Relaxed surfaces of LiBiSe2 (R-3m)

Miller indices refer to the conventional cell with roughly a = 4.1 Å, c = 19.7 Å. A slab's termination, or an adsorbate's site, needn't be the most stable one. Unless it was free, the lattice is the bulk crystal's, which may come from another functional.

A (0001) slab (4 Bi, 4 Li and 8 Se atoms), relaxed in r2SCAN+rVV10:
16
Lattice="4.0958 0 0 0 7.0942 0 0 0 27.5928" pbc="T T F"
Li 0 0.017 7.872
Se 0 2.372 8.747
Se 2.048 5.965 8.722
Bi 2.048 1.226 10.389
Bi 0 4.747 10.609
Se 2.048 3.608 12.259
Se 0 7.073 12.251
Li 2.048 6.032 13.679
Li 0 2.244 13.914
Se 2.048 1.203 15.342
Se 0 4.669 15.334
Bi 2.048 3.53 16.984
Bi 0 7.05 17.204
Se 2.048 5.904 18.846
Se 0 2.311 18.871
Li 2.048 1.166 19.72

A (0001) slab (2 Bi, 2 Li and 4 Se atoms), relaxed in r2SCAN+rVV10 with the first 4 atoms held:
8
Lattice="4.0958 0 0 -2.0479 3.5471 0 0 0 26.0521" pbc="T T F"
Bi 2.048 1.182 10.513
Se 0 0 12.256
Li 0 2.365 13.796
Se 2.048 1.182 15.337
Li 0 0 7.803
Se 0 2.365 8.512
Bi 0 0 17.221
Se 0 2.365 18.806

A (10-14) slab (5 Bi, 5 Li and 10 Se atoms), relaxed in r2SCAN+rVV10:
20
Lattice="4.0958 0 0 0 8.0923 0 0 0 26.0909" pbc="T T F"
Bi 2.048 1.848 7.347
Se 0 4.144 7.274
Se 0 7.998 7.373
Li 2.048 5.929 7.461
Li 0 0.015 10.075
Se 2.048 1.936 10.071
Bi 0 4.113 10.066
Se 2.048 6.157 10.126
Se 0 0.142 12.936
Li 2.048 2.073 13.045
Bi 2.048 6.119 13.045
Se 0 4.004 13.155
Bi 0 0.033 16.025
Se 2.048 2.21 16.02
Li 0 4.132 16.016
Se 2.048 6.081 15.965
Li 2.048 6.309 18.63
Bi 2.048 2.298 18.744
Se 0 4.24 18.718
Se 0 0.002 18.817

A (10-17) slab (14 Bi, 14 Li and 28 Se atoms), relaxed in r2SCAN+rVV10 with the first 26 atoms held:
56
Lattice="8.1917 0 0 -2.0479 10.565 0 0 0 29.8923" pbc="T T F"
Li 0 5.558 11.639
Li 4.096 5.558 11.639
Se 2.048 3.674 12.111
Se 6.144 3.674 12.111
Bi 0 1.664 12.742
Bi 4.096 1.664 12.742
Se 0 10.22 13.372
Se 4.096 10.22 13.372
Li 2.048 8.336 13.844
Li 6.144 8.336 13.844
Se 0 6.452 14.316
Se 4.096 6.452 14.316
Bi 2.048 4.443 14.946
Bi 6.144 4.443 14.946
Se 0 2.434 15.576
Se 4.096 2.434 15.576
Li 2.048 0.55 16.048
Li 6.144 0.55 16.048
Se 2.048 9.231 16.521
Se 6.144 9.231 16.521
Bi 0 7.222 17.151
Bi 4.096 7.222 17.151
Se 2.048 5.213 17.781
Se 6.144 5.213 17.781
Li 0 3.329 18.253
Li 4.096 3.329 18.253
Li 6.145 10.177 7.639
Se -0.03 8.711 7.71
Se 4.129 8.71 7.709
Bi 6.143 6.736 8.405
Bi 2.044 6.524 8.462
Se 0.03 4.706 9.01
Se 4.065 4.712 9.028
Li 6.128 3.031 9.592
Li 2.053 3.057 9.578
Se -0.008 1.016 9.806
Se 4.103 1.001 9.891
Bi 0.027 9.559 10.384
Bi 4.069 9.567 10.382
Se 2.039 7.482 11.035
Se 6.149 7.468 11.036
Se 2.042 1.419 18.857
Se 6.152 1.404 18.858
Bi 2.074 9.884 19.51
Bi 6.116 9.893 19.508
Se 4.089 7.885 20.001
Se 0.008 7.871 20.087
Li 6.138 5.83 20.314
Li 2.064 5.856 20.3
Se -0.03 4.181 20.882
Se 4.127 4.174 20.864
Bi 6.148 2.363 21.43
Bi 2.049 2.151 21.488
Se 0.03 0.175 22.182
Se 4.063 0.176 22.183
Li -0.001 9.275 22.253

A (10-11) slab (8 Bi, 8 Li and 16 Se atoms), relaxed in r2SCAN+rVV10 with the first 14 atoms held:
32
Lattice="4.0958 0 0 0 13.344 0 0 0 28.4238" pbc="T T F"
Se 0 2.354 11.612
Se 2.048 9.026 11.612
Bi 2.048 4.279 12.466
Bi 0 10.951 12.466
Se 0 6.203 13.321
Se 2.048 12.875 13.321
Li 0 1.257 14.212
Li 2.048 7.929 14.212
Se 2.048 2.983 15.103
Se 0 9.655 15.103
Bi 0 4.907 15.957
Bi 2.048 11.579 15.957
Se 0 0.16 16.812
Se 2.048 6.832 16.812
Li 0 0.353 8.028
Se 2.048 1.747 8.122
Se 0 8.163 8.274
Bi 2.048 9.863 8.978
Bi 0 3.556 9.126
Se 2.048 5.488 9.897
Se 0 12.096 9.872
Li 2.048 0.314 10.486
Li 0 7.158 10.681
Li 2.048 2.028 17.743
Li 0 8.872 17.938
Se 0 3.699 18.527
Se 2.048 10.435 18.552
Bi 2.048 5.63 19.298
Bi 0 12.668 19.446
Se 2.048 1.023 20.15
Se 0 7.439 20.302
Li 2.048 8.833 20.395
